Relaxed surfaces of Ti3B4Sn2 (P-3m1)

Miller indices refer to the conventional cell with roughly a = 3.1 Å, c = 13.7 Å. A slab's termination, or an adsorbate's site, needn't be the most stable one. Unless it was free, the lattice is the bulk crystal's, which may come from another functional.

A (0001) slab (4 B, 2 Sn and 3 Ti atoms), relaxed in r2SCAN:
9
Lattice="3.0898 0 0 -1.5449 2.6759 0 0 0 25.6406" pbc="T T F"
Sn 1.545 0.892 7.21
Ti 0 0 9.704
B 1.545 0.892 11.217
B 0 1.784 11.205
Ti 0 0 12.82
B 1.545 0.892 14.436
B 0 1.784 14.424
Ti 0 0 15.937
Sn 0 1.784 18.43
